Relaxed point defects in Ge2TaNb3Te8 (P1)

Each is one defect in a periodic cell, named by the atoms that it adds and removes. Nearby atoms may have rearranged, and its site needn't be the most stable one. Unless it was free, the lattice is the bulk crystal's, which may come from another functional.

Ge in place of one Nb atom (Ge9Nb11Ta4Te32, charge -3), loosely relaxed in r2SCAN+rVV10:
56
Lattice="5.4989 5.9537 -7.1986 -7.4592 5.9423 -7.1923 -5.4849 9.9208 7.1929" pbc="T T T"
Te -2.386 9.007 -9.096
Te 0.408 10.858 -9.098
Te -2.823 12.985 -9.092
Te -5.611 14.811 -9.089
Nb -3.507 7.187 -7.195
Nb 2.922 7.209 -7.204
Ta -6.767 8.641 -7.198
Ta -0.289 8.676 -7.199
Ge -4.222 9.896 -7.203
Ge 2.258 9.902 -7.213
Nb -1.665 11.2 -7.194
Nb -4.923 12.612 -7.192
Nb -3.543 15.139 -7.177
Ta -6.774 16.566 -7.186
Ge -4.208 17.851 -7.188
Te -2.87 5.025 -5.277
Te -5.592 6.887 -5.29
Te 0.799 6.995 -5.256
Te -8.849 8.972 -5.303
Te -2.385 9.01 -5.302
Te -6.065 10.81 -5.291
Te 0.421 10.85 -5.307
Te -2.838 12.951 -5.271
Te -5.624 14.786 -5.278
Te -8.837 16.88 -5.272
Te -6.063 18.738 -5.304
Te 3.84 5.088 -5.186
Te -1.64 15.027 -2.024
Te -4.684 16.93 -1.96
Te -1.386 3.019 -1.907
Te 1.392 4.878 -1.916
Te -1.849 7.007 -1.914
Te -4.63 8.88 -1.896
Te -7.867 10.95 -1.886
Te -1.381 10.934 -1.908
Te -5.083 12.742 -1.887
Te 1.401 12.78 -1.895
Te -8.356 14.949 -1.914
Te -11.076 16.817 -1.907
Nb -0.696 5.218 -0.007
Nb -3.925 6.668 -0.001
Ge -0.005 7.924 0.001
Ge -6.479 7.955 0.024
Nb -2.511 9.171 0.007
Ta -5.789 10.647 0.016
Ge -3.2 11.912 0.008
Nb -0.686 13.128 -0.004
Nb -7.212 13.161 0.003
Nb -10.422 14.609 0
Ge -3.686 14.688 -0.006
Ge -6.411 15.825 -0.009
Ge 0.003 15.849 -0.006
Te -1.846 6.985 1.911
Te -4.62 8.862 1.919
Te -7.869 10.965 1.909
Te -5.083 12.759 1.893

Ge in place of one Nb atom (Ge9Nb11Ta4Te32, charge -2, atomic moments summing to 0.8 μB), loosely relaxed in r2SCAN+rVV10:
56
Lattice="5.4989 5.9537 -7.1986 -7.4592 5.9423 -7.1923 -5.4849 9.9208 7.1929" pbc="T T T"
Te -2.395 9.019 -9.093
Te 0.399 10.858 -9.103
Te -2.818 13 -9.09
Te -5.593 14.826 -9.092
Nb 2.845 7.093 -7.205
Nb -3.539 7.209 -7.194
Ta -6.781 8.628 -7.194
Ta -0.3 8.676 -7.2
Ge -4.236 9.908 -7.2
Ge 2.227 9.87 -7.216
Nb -1.668 11.207 -7.195
Nb -4.918 12.621 -7.194
Nb -3.519 15.162 -7.179
Ta -6.761 16.572 -7.188
Te -2.899 5.049 -5.27
Te -5.608 6.897 -5.284
Te 0.745 6.952 -5.256
Te -2.394 9.024 -5.302
Te -6.086 10.812 -5.298
Te 0.415 10.849 -5.307
Te -2.835 12.962 -5.275
Te -5.607 14.801 -5.285
Te -8.82 16.872 -5.268
Te -6.052 18.741 -5.301
Te 3.871 5.089 -5.143
Te -1.61 15.023 -2.06
Te -4.739 16.881 -1.959
Te -1.42 2.975 -1.879
Te 1.374 4.877 -1.907
Te -1.855 6.989 -1.92
Te -4.625 8.904 -1.886
Te -1.369 10.93 -1.911
Te -7.831 11.006 -1.883
Te 1.408 12.788 -1.894
Te -5.053 12.853 -1.87
Te -8.386 14.972 -1.92
Te -11.093 16.828 -1.91
Nb -0.721 5.195 -0.008
Nb -3.933 6.667 -0.004
Ge 0.006 7.908 -0.004
Ge -6.471 7.973 0.022
Nb -2.49 9.141 0.006
Ta -5.755 10.716 0.018
Ge -3.16 11.8 0.015
Ge -9.7 11.913 0.01
Nb -0.681 13.137 -0.002
Nb -7.199 13.235 0.003
Ge -3.511 14.417 -0.004
Nb -10.432 14.617 0.002
Ge -0.008 15.847 -0.004
Ge -6.456 15.869 -0.007
Te -1.431 2.98 1.861
Te -1.853 6.963 1.911
Te -4.611 8.88 1.908
Te -7.838 11.021 1.905
Te -5.055 12.875 1.881

Ta in place of one Ge atom (Ge7Nb12Ta5Te32, charge +1), relaxed in r2SCAN+rVV10:
56
Lattice="5.4989 5.9537 -7.1986 -7.4592 5.9423 -7.1923 -5.4849 9.9208 7.1929" pbc="T T T"
Te -2.349 8.99 -9.102
Te 0.44 10.82 -9.097
Te -2.829 12.973 -9.1
Te -5.623 14.86 -9.098
Nb 2.849 7.144 -7.195
Nb -3.465 7.218 -7.191
Ta -6.59 8.66 -7.186
Ta -0.28 8.652 -7.19
Ge -4.175 9.943 -7.192
Ge 2.266 9.889 -7.194
Nb -1.66 11.18 -7.196
Nb -4.915 12.643 -7.199
Ge -0.986 13.889 -7.203
Nb -3.53 15.167 -7.203
Ta -6.79 16.643 -7.203
Ta -7.423 21.722 -7.197
Te -6.137 18.91 -5.375
Te 3.645 5.037 -5.258
Te -5.609 6.836 -5.261
Te 0.811 6.854 -5.263
Te -8.764 8.883 -5.33
Te -2.348 8.991 -5.281
Te -6.05 10.847 -5.294
Te 0.438 10.834 -5.295
Te -2.832 12.968 -5.295
Te -5.624 14.849 -5.308
Te -8.847 16.89 -5.287
Te -2.736 5.045 -5.241
Te -8.221 14.987 -1.96
Te -1.832 14.982 -1.955
Te -1.308 2.938 -1.853
Te 1.404 4.896 -1.897
Te -1.836 6.99 -1.898
Te -4.636 8.86 -1.909
Te -1.389 10.938 -1.93
Te -7.875 10.977 -1.915
Te -5.087 12.821 -1.92
Te -11.093 16.773 -1.926
Te -4.674 16.802 -1.944
Te 1.317 12.969 -1.847
Nb -0.683 5.174 0.001
Nb -3.928 6.658 -0.003
Ge -0.005 7.943 -0.003
Nb -2.545 9.169 -0.005
Ta -5.796 10.641 -0.011
Ge -3.3 11.845 -0.016
Ge -9.723 11.925 -0.012
Nb -0.913 13.107 -0.017
Nb -7.166 13.175 -0.012
Nb -3.958 14.605 -0.015
Nb -10.221 14.676 -0.006
Ge -6.456 15.872 -0.009
Te -1.844 6.975 1.902
Te -4.64 8.853 1.891
Te -7.875 10.988 1.894
Te -5.082 12.818 1.891

Ta in place of one Ge atom (Ge7Nb12Ta5Te32, charge -1), loosely relaxed in r2SCAN+rVV10:
56
Lattice="5.4989 5.9537 -7.1986 -7.4592 5.9423 -7.1923 -5.4849 9.9208 7.1929" pbc="T T T"
Te -2.407 9.064 -9.077
Te 0.401 10.844 -9.121
Te -2.859 12.954 -9.107
Te -5.632 14.834 -9.104
Ge -7.436 5.984 -7.209
Nb -3.149 7.018 -7.219
Nb 2.946 7.245 -7.21
Ta -7.143 8.694 -7.209
Ta -0.272 8.661 -7.215
Ta -4.509 9.326 -7.219
Ge 2.221 9.935 -7.221
Nb -1.662 11.158 -7.211
Nb -4.959 12.616 -7.213
Ge -0.999 13.867 -7.211
Nb -3.535 15.137 -7.209
Ta -6.748 16.616 -7.205
Te -5.464 7.08 -5.433
Te -6.031 10.8 -5.353
Te -2.788 4.932 -5.258
Te 3.686 5.031 -5.298
Te 0.874 6.892 -5.298
Te -2.419 9.066 -5.349
Te 0.41 10.829 -5.315
Te -2.864 12.94 -5.317
Te -5.623 14.825 -5.307
Te -8.812 16.943 -5.306
Te -6.015 18.804 -5.323
Te -1.539 3.11 -2.009
Te -8.262 14.851 -1.989
Te 1.423 4.862 -1.886
Te -1.86 7.041 -1.941
Te -4.63 8.882 -1.913
Te -7.845 10.942 -1.909
Te -1.358 10.995 -1.914
Te -5.035 12.785 -1.918
Te 1.436 12.849 -1.917
Te -1.795 14.961 -1.93
Te -4.599 16.825 -1.937
Te -10.954 17.008 -1.801
Nb -0.778 5.269 -0.021
Nb -3.936 6.68 -0.017
Ge 0 7.948 -0.012
Nb -2.535 9.206 -0.012
Ta -5.771 10.625 -0.01
Ge -9.693 11.898 -0.019
Ge -3.204 11.897 -0.016
Nb -7.138 13.128 -0.018
Nb -0.656 13.194 -0.017
Nb -10.328 14.636 -0.027
Nb -3.876 14.604 -0.019
Ge -6.304 15.784 -0.026
Te -1.869 7.022 1.906
Te -4.632 8.871 1.893
Te -7.849 10.952 1.886
Te -5.038 12.791 1.885
Te -1.545 3.126 1.977

Ta in place of one Ge atom (Ge7Nb12Ta5Te32, charge -3), relaxed in r2SCAN+rVV10:
56
Lattice="5.4989 5.9537 -7.1986 -7.4592 5.9423 -7.1923 -5.4849 9.9208 7.1929" pbc="T T T"
Te -2.412 9.045 -9.091
Te 0.433 10.806 -9.124
Te -2.852 12.993 -9.097
Te -5.625 14.852 -9.118
Ge -7.441 5.952 -7.201
Nb -3.399 7.118 -7.204
Nb 2.963 7.238 -7.206
Ta -6.863 8.643 -7.208
Ta -0.264 8.677 -7.204
Ta -4.239 9.86 -7.174
Nb -1.595 11.186 -7.196
Nb -5 12.683 -7.199
Ge -0.997 13.88 -7.204
Nb -3.532 15.167 -7.198
Ta -6.766 16.6 -7.204
Te -2.812 4.975 -5.267
Te 3.663 5.028 -5.296
Te -5.568 6.862 -5.32
Te 0.871 6.884 -5.302
Te -8.857 9.002 -5.271
Te -2.388 9.045 -5.284
Te -6.041 10.795 -5.293
Te 0.448 10.806 -5.291
Te -2.858 12.986 -5.302
Te -5.627 14.859 -5.279
Te -8.845 16.929 -5.3
Te -6.051 18.755 -5.308
Te -1.404 3.061 -1.944
Te 1.437 4.83 -1.906
Te -1.849 7.02 -1.912
Te -4.639 8.876 -1.914
Te -7.853 10.972 -1.901
Te -1.393 10.985 -1.911
Te -5.059 12.803 -1.91
Te 1.41 12.807 -1.913
Te -8.294 14.887 -1.939
Te -1.818 14.953 -1.917
Te -11.05 16.777 -1.894
Te -4.613 16.805 -1.915
Ge -3.231 3.97 -0.012
Nb -0.728 5.204 -0.012
Nb -3.949 6.659 -0.011
Ge -0.013 7.924 -0.008
Nb -2.549 9.188 -0.007
Ta -5.785 10.632 -0.006
Ge -9.705 11.892 -0.002
Ge -3.23 11.9 -0.009
Nb -7.159 13.141 -0.001
Nb -0.672 13.174 -0.008
Nb -10.383 14.577 -0.007
Nb -3.903 14.624 -0.012
Ge -6.439 15.87 -0.009
Te -1.855 7.017 1.895
Te -4.641 8.865 1.898
Te -7.849 10.976 1.903
Te -5.044 12.806 1.892

Ta in place of one Te atom (Ge8Nb12Ta5Te31, charge +1), loosely relaxed in r2SCAN+rVV10:
56
Lattice="5.4989 5.9537 -7.1986 -7.4592 5.9423 -7.1923 -5.4849 9.9208 7.1929" pbc="T T T"
Te 0.404 10.8 -9.063
Te -2.825 12.918 -9.072
Te -5.586 14.826 -9.141
Te -2.405 9.025 -8.986
Ge -7.437 5.933 -7.172
Ge -0.969 5.939 -7.15
Ta -6.722 8.646 -7.195
Ge 2.255 9.909 -7.223
Nb -1.667 11.179 -7.153
Nb -4.974 12.539 -7.205
Ge -0.99 13.875 -7.162
Nb -3.529 15.121 -7.206
Ta -6.759 16.578 -7.221
Ge -4.208 17.833 -7.189
Nb -3.525 7.21 -7.14
Nb 2.999 7.223 -7.138
Ta -0.308 8.648 -7.145
Ge -4.41 9.938 -6.889
Ta -6.558 10.994 -5.359
Te -2.816 4.99 -5.255
Te 3.684 5.014 -5.26
Te -5.604 6.838 -5.266
Te 0.447 10.827 -5.286
Te -2.902 12.931 -5.27
Te -5.639 14.775 -5.316
Te -8.818 16.908 -5.299
Te -6.027 18.723 -5.292
Te 0.895 6.875 -5.248
Te -2.381 9.01 -5.234
Te -8.669 9.116 -5.24
Te 1.47 4.797 -1.955
Te -1.892 7.096 -1.981
Te -1.376 2.988 -1.902
Te -4.663 8.875 -1.895
Te -7.799 10.96 -1.916
Te -1.376 11.011 -1.913
Te -5.056 12.807 -1.881
Te 1.433 12.818 -1.904
Te -8.278 14.958 -1.869
Te -1.815 14.969 -1.882
Te -11.049 16.777 -1.877
Te -4.6 16.809 -1.845
Nb -0.717 5.261 -0.155
Ge 0.014 7.947 -0.126
Nb -3.913 6.663 -0.003
Nb -2.534 9.207 -0.024
Ta -5.766 10.627 0.023
Ge -3.214 11.899 0.017
Nb -7.141 13.149 0.018
Nb -0.654 13.166 0.001
Nb -10.372 14.581 0.021
Nb -3.89 14.608 0.026
Te -1.774 7.008 1.872
Te -4.603 8.844 1.912
Te -7.852 10.948 1.9
Te -5.051 12.796 1.911

Ta in place of one Te atom (Ge8Nb12Ta5Te31, charge -1), loosely relaxed in r2SCAN+rVV10:
56
Lattice="5.4989 5.9537 -7.1986 -7.4592 5.9423 -7.1923 -5.4849 9.9208 7.1929" pbc="T T T"
Te -5.605 14.845 -9.174
Te -5.972 10.737 -9.095
Te 0.376 10.81 -9.093
Te -2.851 12.927 -9.095
Te -2.375 9.008 -9.033
Ta -6.761 16.594 -7.268
Ge -7.432 5.95 -7.2
Ge -0.963 5.959 -7.188
Nb -3.508 7.228 -7.167
Nb 3 7.243 -7.158
Ta -6.729 8.653 -7.188
Ta -0.283 8.669 -7.178
Nb -1.707 11.153 -7.175
Nb -5.021 12.545 -7.166
Ge -1.019 13.859 -7.199
Nb -3.538 15.131 -7.245
Ge -4.348 9.976 -6.773
Te -5.646 14.829 -5.355
Te -2.806 4.99 -5.296
Te 3.676 5.015 -5.295
Te -5.6 6.845 -5.283
Te 0.895 6.878 -5.28
Ta -6.429 10.755 -5.31
Te 0.433 10.838 -5.286
Te -2.927 12.928 -5.289
Te -8.825 16.919 -5.343
Te -6.024 18.74 -5.336
Te -2.342 8.978 -5.221
Te -8.728 9.091 -5.242
Te -1.885 7.046 -1.99
Te -7.794 10.959 -1.967
Te -1.385 11.01 -1.955
Te -1.375 3.04 -1.897
Te -4.672 8.859 -1.924
Te -5.056 12.813 -1.925
Te 1.424 12.844 -1.941
Te -8.271 14.968 -1.905
Te -1.815 14.985 -1.911
Te -11.045 16.794 -1.898
Te -4.591 16.836 -1.879
Nb -0.669 5.278 -0.081
Ge 0.013 7.934 -0.14
Nb -2.541 9.195 -0.058
Ge -3.229 3.987 -0.004
Nb -3.932 6.656 -0.02
Ta -5.771 10.63 -0.017
Ge -9.711 11.887 -0.036
Ge -3.214 11.898 -0.029
Nb -7.14 13.152 -0.026
Nb -0.661 13.178 -0.036
Nb -10.364 14.598 -0.02
Nb -3.891 14.618 -0.011
Te -1.787 7.04 1.867
Te -4.62 8.855 1.868
Te -7.858 10.961 1.862
Te -5.051 12.801 1.872

Nb in place of one Ge atom (Ge7Nb13Ta4Te32, charge +1), relaxed in r2SCAN+rVV10:
56
Lattice="5.4989 5.9537 -7.1986 -7.4592 5.9423 -7.1923 -5.4849 9.9208 7.1929" pbc="T T T"
Te -2.346 8.998 -9.104
Te 0.446 10.819 -9.096
Te -2.824 12.974 -9.099
Te -5.622 14.858 -9.1
Nb 5.487 5.963 -7.2
Nb 2.793 7.128 -7.195
Nb -3.459 7.22 -7.192
Ta -6.542 8.681 -7.186
Ta -0.28 8.651 -7.191
Ge 2.271 9.88 -7.191
Ge -4.15 9.958 -7.19
Nb -1.651 11.183 -7.193
Nb -4.91 12.648 -7.199
Ge -0.981 13.889 -7.202
Nb -3.528 15.164 -7.204
Ta -6.78 16.65 -7.205
Te -8.748 8.839 -5.351
Te -6.134 18.901 -5.368
Te 3.618 5.033 -5.263
Te 0.78 6.849 -5.251
Te -5.585 6.851 -5.258
Te -2.343 8.993 -5.277
Te 0.444 10.829 -5.291
Te -6.044 10.853 -5.287
Te -2.827 12.971 -5.293
Te -5.624 14.848 -5.31
Te -8.842 16.9 -5.3
Te -2.75 5.034 -5.247
Te -8.234 14.977 -1.955
Te -1.863 14.972 -1.951
Te -4.705 16.792 -1.956
Te 1.409 4.904 -1.902
Te -1.832 6.979 -1.897
Te -4.629 8.857 -1.908
Te -1.386 10.949 -1.919
Te -7.876 10.972 -1.917
Te -5.092 12.812 -1.924
Te 1.32 12.956 -1.858
Te -11.069 16.791 -1.934
Te -1.295 2.898 -1.831
Nb -0.672 5.165 0.003
Nb -3.923 6.653 -0.001
Ge 0 7.94 -0.005
Nb -2.54 9.168 -0.006
Ta -5.796 10.636 -0.012
Ge -9.723 11.928 -0.013
Ge -3.292 11.85 -0.015
Nb -0.898 13.141 -0.017
Nb -7.169 13.166 -0.013
Nb -3.99 14.595 -0.012
Nb -10.249 14.684 -0.009
Ge -6.471 15.869 -0.007
Te -1.836 6.969 1.901
Te -4.632 8.853 1.891
Te -7.877 10.983 1.893
Te -5.087 12.806 1.895

Nb in place of one Ge atom (Ge7Nb13Ta4Te32, charge -1), loosely relaxed in r2SCAN+rVV10:
56
Lattice="5.4989 5.9537 -7.1986 -7.4592 5.9423 -7.1923 -5.4849 9.9208 7.1929" pbc="T T T"
Te -2.394 9.057 -9.07
Te 0.407 10.845 -9.112
Te -2.864 12.95 -9.09
Te -5.634 14.839 -9.091
Ge -7.434 5.986 -7.199
Nb -3.143 7.016 -7.212
Nb 2.949 7.243 -7.201
Ta -7.145 8.7 -7.199
Ta -0.262 8.659 -7.207
Nb -4.51 9.315 -7.207
Ge 2.223 9.936 -7.212
Nb -1.653 11.151 -7.201
Nb -4.971 12.619 -7.201
Ge -1.002 13.864 -7.197
Nb -3.537 15.136 -7.196
Ta -6.749 16.618 -7.192
Te -5.467 7.081 -5.423
Te -2.788 4.934 -5.251
Te 3.687 5.033 -5.288
Te 0.878 6.891 -5.288
Te -2.402 9.053 -5.338
Te -6.043 10.808 -5.341
Te 0.416 10.827 -5.303
Te -2.87 12.931 -5.308
Te -5.624 14.826 -5.294
Te -8.813 16.946 -5.292
Te -6.014 18.807 -5.312
Te -1.54 3.112 -2.002
Te -8.263 14.848 -1.979
Te 1.412 4.869 -1.876
Te -1.863 7.045 -1.93
Te -4.633 8.881 -1.9
Te -7.846 10.942 -1.897
Te -1.359 10.997 -1.902
Te -5.035 12.783 -1.907
Te 1.437 12.847 -1.906
Te -1.793 14.959 -1.92
Te -4.596 16.822 -1.93
Te -10.958 17.01 -1.795
Nb -0.783 5.273 -0.01
Nb -3.936 6.682 -0.004
Ge -0.004 7.952 0.001
Nb -2.537 9.208 0.001
Ta -5.772 10.625 0.002
Ge -9.692 11.899 -0.007
Ge -3.204 11.897 -0.003
Nb -7.137 13.127 -0.007
Nb -0.655 13.195 -0.005
Nb -10.326 14.637 -0.018
Nb -3.873 14.602 -0.009
Ge -6.298 15.782 -0.018
Te -1.871 7.025 1.919
Te -4.634 8.873 1.906
Te -7.849 10.951 1.897
Te -5.038 12.792 1.898
Te -1.548 3.126 1.988

Nb in place of one Te atom (Ge8Nb13Ta4Te31, charge +1), relaxed in r2SCAN+rVV10:
56
Lattice="5.4989 5.9537 -7.1986 -7.4592 5.9423 -7.1923 -5.4849 9.9208 7.1929" pbc="T T T"
Te -2.436 9.046 -9.199
Te 0.396 10.93 -9.158
Te -2.871 13.009 -9.095
Te -6.001 10.796 -9.028
Te -5.642 14.84 -9.045
Ta -0.249 8.654 -7.433
Nb -3.503 7.275 -7.26
Nb -1.705 11.169 -7.26
Ge -7.472 5.981 -7.155
Nb 2.922 7.245 -7.225
Ta -6.778 8.683 -7.194
Nb -4.909 12.613 -7.164
Ge -7.473 13.898 -7.152
Ge -1.014 13.892 -7.183
Nb -3.548 15.165 -7.153
Ta -6.781 16.606 -7.136
Ge -4.226 17.87 -7.146
Ge -3.988 9.847 -6.888
Te -2.794 5.138 -5.281
Te 3.608 5.085 -5.268
Te -5.57 6.948 -5.302
Te 0.784 6.907 -5.347
Nb -1.807 8.436 -5.345
Te -8.881 9.026 -5.32
Te 0.154 10.616 -5.304
Te -6.052 10.811 -5.276
Te -2.827 12.948 -5.285
Te -5.635 14.803 -5.254
Te -6.05 18.802 -5.254
Te -8.852 16.945 -5.243
Te -4.58 16.713 -2.016
Te -1.385 3.083 -1.911
Te -1.867 7.088 -1.9
Te -4.646 8.906 -1.87
Te -7.882 10.988 -1.857
Te -5.077 12.784 -1.871
Te 1.392 12.825 -1.85
Te -8.363 14.925 -1.932
Te -1.812 14.954 -1.88
Te -11.154 16.822 -1.901
Te -1.402 10.99 -1.838
Ge -6.483 15.859 -0.156
Ge -3.253 3.991 -0.062
Nb -0.684 5.252 -0.018
Nb -3.987 6.679 0.028
Ta -5.807 10.651 0.04
Nb -7.17 13.186 0.017
Nb -0.691 13.197 0.049
Nb -10.396 14.639 0.033
Nb -3.936 14.608 -0.008
Nb -2.577 9.204 0.056
Ge -3.244 11.908 0.065
Te -1.895 6.975 1.92
Te -4.669 8.849 1.944
Te -7.873 11.004 1.943
Te -5.095 12.847 1.922

Nb in place of one Te atom (Ge8Nb13Ta4Te31, charge -1), relaxed in r2SCAN+rVV10:
56
Lattice="5.4989 5.9537 -7.1986 -7.4592 5.9423 -7.1923 -5.4849 9.9208 7.1929" pbc="T T T"
Te -5.593 14.837 -9.158
Te -5.962 10.738 -9.089
Te 0.38 10.809 -9.075
Te -2.846 12.92 -9.077
Te -2.375 9.013 -9.015
Ge -7.428 5.948 -7.188
Ge -0.958 5.959 -7.177
Nb -3.506 7.229 -7.154
Ta -6.727 8.653 -7.18
Ta -0.28 8.667 -7.166
Nb -1.7 11.152 -7.157
Nb -5.002 12.559 -7.176
Ge -1.005 13.856 -7.178
Nb -3.526 15.13 -7.226
Ta -6.753 16.588 -7.25
Nb 3.006 7.237 -7.149
Ge -4.374 9.987 -6.742
Te -2.801 4.994 -5.284
Te 3.682 5.01 -5.285
Te -5.597 6.847 -5.271
Te 0.899 6.877 -5.269
Te 0.438 10.831 -5.27
Te -2.92 12.925 -5.273
Te -5.636 14.823 -5.338
Te -8.818 16.917 -5.325
Te -6.021 18.74 -5.322
Te -2.343 8.978 -5.212
Te -8.727 9.075 -5.233
Nb -6.437 10.754 -5.219
Te -1.872 7.035 -1.966
Te -1.369 3.038 -1.887
Te -4.658 8.853 -1.903
Te -7.789 10.956 -1.942
Te -1.378 11.002 -1.936
Te -5.052 12.809 -1.91
Te 1.434 12.836 -1.924
Te -8.267 14.967 -1.891
Te -1.809 14.979 -1.9
Te -11.042 16.795 -1.883
Te -4.587 16.832 -1.869
Nb -0.64 5.263 -0.062
Ge 0.025 7.924 -0.116
Ge -3.217 3.983 0.011
Nb -3.923 6.647 -0.001
Nb -2.529 9.186 -0.036
Ta -5.761 10.627 0.002
Ge -9.704 11.887 -0.015
Ge -3.207 11.894 -0.014
Nb -7.133 13.151 -0.009
Nb -0.655 13.174 -0.024
Nb -10.36 14.597 -0.005
Nb -3.885 14.614 0
Te -1.768 7.029 1.885
Te -4.609 8.849 1.889
Te -7.846 10.958 1.881
Te -5.044 12.801 1.887

Te in place of one Ge atom (Ge7Nb12Ta4Te33, charge -2), relaxed in r2SCAN+rVV10:
56
Lattice="5.4989 5.9537 -7.1986 -7.4592 5.9423 -7.1923 -5.4849 9.9208 7.1929" pbc="T T T"
Te -2.221 8.898 -9.271
Te 0.433 10.837 -9.144
Te -2.87 12.962 -9.093
Te -5.632 14.859 -9.119
Ge -7.434 5.958 -7.207
Nb -3.382 7.124 -7.248
Nb 2.978 7.214 -7.213
Ta -6.798 8.692 -7.196
Ta -0.236 8.66 -7.246
Te -4.226 9.908 -7.243
Ge 2.258 9.917 -7.213
Nb -1.638 11.142 -7.23
Nb -5.052 12.699 -7.187
Ge -1.006 13.873 -7.209
Nb -3.56 15.153 -7.198
Ta -6.768 16.602 -7.2
Te -2.807 4.985 -5.297
Te 3.668 5.032 -5.297
Te -5.565 6.886 -5.338
Te 0.88 6.872 -5.328
Te -2.263 8.924 -5.251
Te -8.845 8.979 -5.281
Te 0.42 10.829 -5.3
Te -2.861 12.953 -5.326
Te -5.622 14.869 -5.266
Te -8.844 16.94 -5.292
Te -6.022 18.753 -5.311
Te -6.185 10.898 -5.166
Te 1.292 4.978 -2.025
Te -8.301 14.876 -1.963
Te -1.385 3.042 -1.928
Te -1.86 7.024 -1.908
Te -4.644 8.863 -1.919
Te -7.871 10.977 -1.914
Te -1.389 10.993 -1.914
Te -5.052 12.78 -1.924
Te 1.404 12.809 -1.925
Te -1.806 14.935 -1.925
Te -11.07 16.807 -1.905
Te -4.571 16.774 -1.929
Nb -0.743 5.223 0.011
Nb -3.952 6.667 -0.012
Ge -0.025 7.956 0.009
Nb -2.548 9.195 -0.009
Ta -5.782 10.636 -0.02
Ge -9.707 11.893 -0.014
Ge -3.227 11.896 -0.011
Nb -7.146 13.145 -0.02
Nb -0.676 13.166 -0.005
Nb -10.359 14.593 -0.031
Nb -3.909 14.603 -0.017
Ge -6.435 15.851 -0.04
Te -1.886 7.032 1.902
Te -4.659 8.874 1.894
Te -7.851 10.978 1.893
Te -5.055 12.794 1.888

Te in place of one Ta atom (Ge8Nb12Ta3Te33, charge +1), loosely relaxed in r2SCAN+rVV10:
56
Lattice="5.4989 5.9537 -7.1986 -7.4592 5.9423 -7.1923 -5.4849 9.9208 7.1929" pbc="T T T"
Te -2.289 9.042 -9.115
Te -5.954 10.913 -9.145
Te 0.426 10.875 -9.125
Te -2.783 12.997 -9.106
Te -5.598 14.825 -9.098
Ge -0.978 5.978 -7.207
Nb 2.938 7.227 -7.201
Nb -3.446 7.278 -7.207
Te -7.266 8.337 -7.183
Ta -0.263 8.678 -7.213
Ge -4.214 9.892 -7.193
Nb -1.625 11.198 -7.207
Nb -4.89 12.63 -7.196
Ge -7.41 13.85 -7.188
Nb -3.511 15.164 -7.203
Ta -6.757 16.555 -7.196
Te 3.65 5.001 -5.28
Te -2.854 5.066 -5.282
Te -5.533 6.895 -5.297
Te 0.852 6.871 -5.306
Te -2.276 9.037 -5.291
Te 0.437 10.861 -5.309
Te -2.782 12.983 -5.297
Te -5.583 14.822 -5.289
Te -8.829 16.867 -5.273
Te -6.061 18.745 -5.311
Te -5.961 10.921 -5.243
Te -1.65 3.168 -2.132
Te -1.795 6.982 -1.873
Te -4.602 8.883 -1.91
Te -1.371 10.924 -1.925
Te -7.837 10.999 -1.896
Te -5.068 12.831 -1.892
Te 1.392 12.802 -1.9
Te -1.837 14.927 -1.921
Te -8.335 14.982 -1.925
Te -11.028 16.824 -1.915
Te -4.621 16.798 -1.913
Ge -3.23 3.973 -0.029
Nb -0.569 5.156 -0.008
Nb -3.913 6.666 -0.012
Ge -6.454 7.948 -0.007
Nb -2.51 9.165 -0.002
Ta -5.772 10.652 0
Ge -9.712 11.901 -0.005
Ge -3.242 11.861 -0.003
Nb -0.728 13.049 -0.005
Nb -7.165 13.192 -0.003
Nb -3.915 14.609 0.002
Nb -10.428 14.656 -0.006
Ge -0.04 15.566 -0.01
Te -1.805 6.963 1.865
Te -4.606 8.86 1.9
Te -7.845 10.988 1.89
Te -5.075 12.827 1.895
Te -1.666 3.182 2.112

Te in place of one Ta atom (Ge8Nb12Ta3Te33, charge -1), relaxed in r2SCAN+rVV10:
56
Lattice="5.4989 5.9537 -7.1986 -7.4592 5.9423 -7.1923 -5.4849 9.9208 7.1929" pbc="T T T"
Te -2.323 9.001 -9.119
Te 0.395 10.865 -9.127
Te -2.795 12.992 -9.119
Te -5.605 14.834 -9.091
Ge -0.964 5.959 -7.207
Nb -3.471 7.209 -7.207
Nb 2.972 7.239 -7.199
Te -7.275 8.605 -7.179
Ta -0.28 8.667 -7.214
Ge -4.236 9.877 -7.202
Ge 2.223 9.933 -7.23
Nb -1.677 11.168 -7.216
Nb -4.892 12.641 -7.2
Ge -7.436 13.881 -7.185
Nb -3.504 15.161 -7.202
Ta -6.762 16.565 -7.187
Ge -7.416 21.608 -7.201
Te -2.795 5.02 -5.293
Te 3.681 5.006 -5.284
Te -5.57 6.745 -5.314
Te 0.881 6.871 -5.312
Te -2.311 9.002 -5.297
Te -5.978 10.943 -5.261
Te 0.401 10.86 -5.316
Te -2.785 12.974 -5.296
Te -5.588 14.824 -5.29
Te -8.833 16.895 -5.272
Te -6.032 18.727 -5.297
Te -1.67 3.189 -2.136
Te 1.481 4.99 -1.938
Te -1.835 7.037 -1.909
Te -4.618 8.886 -1.924
Te -7.824 10.99 -1.9
Te -1.374 10.951 -1.914
Te -5.029 12.819 -1.895
Te 1.423 12.771 -1.904
Te -8.272 14.94 -1.922
Te -1.808 14.929 -1.909
Te -11.064 16.668 -1.898
Te -4.595 16.797 -1.905
Nb -0.693 5.268 -0.007
Nb -3.936 6.683 -0.017
Ge -6.469 7.933 -0.014
Nb -2.531 9.194 0
Ta -5.753 10.641 -0.003
Ge -9.679 11.876 0.002
Ge -3.216 11.883 0.004
Nb -0.696 13.097 -0.001
Nb -7.115 13.163 -0.003
Nb -10.337 14.54 -0.008
Nb -3.88 14.613 0.005
Te -1.851 7.014 1.9
Te -4.627 8.863 1.905
Te -7.824 10.974 1.899
Te -5.037 12.813 1.902
Te -1.683 3.208 2.121
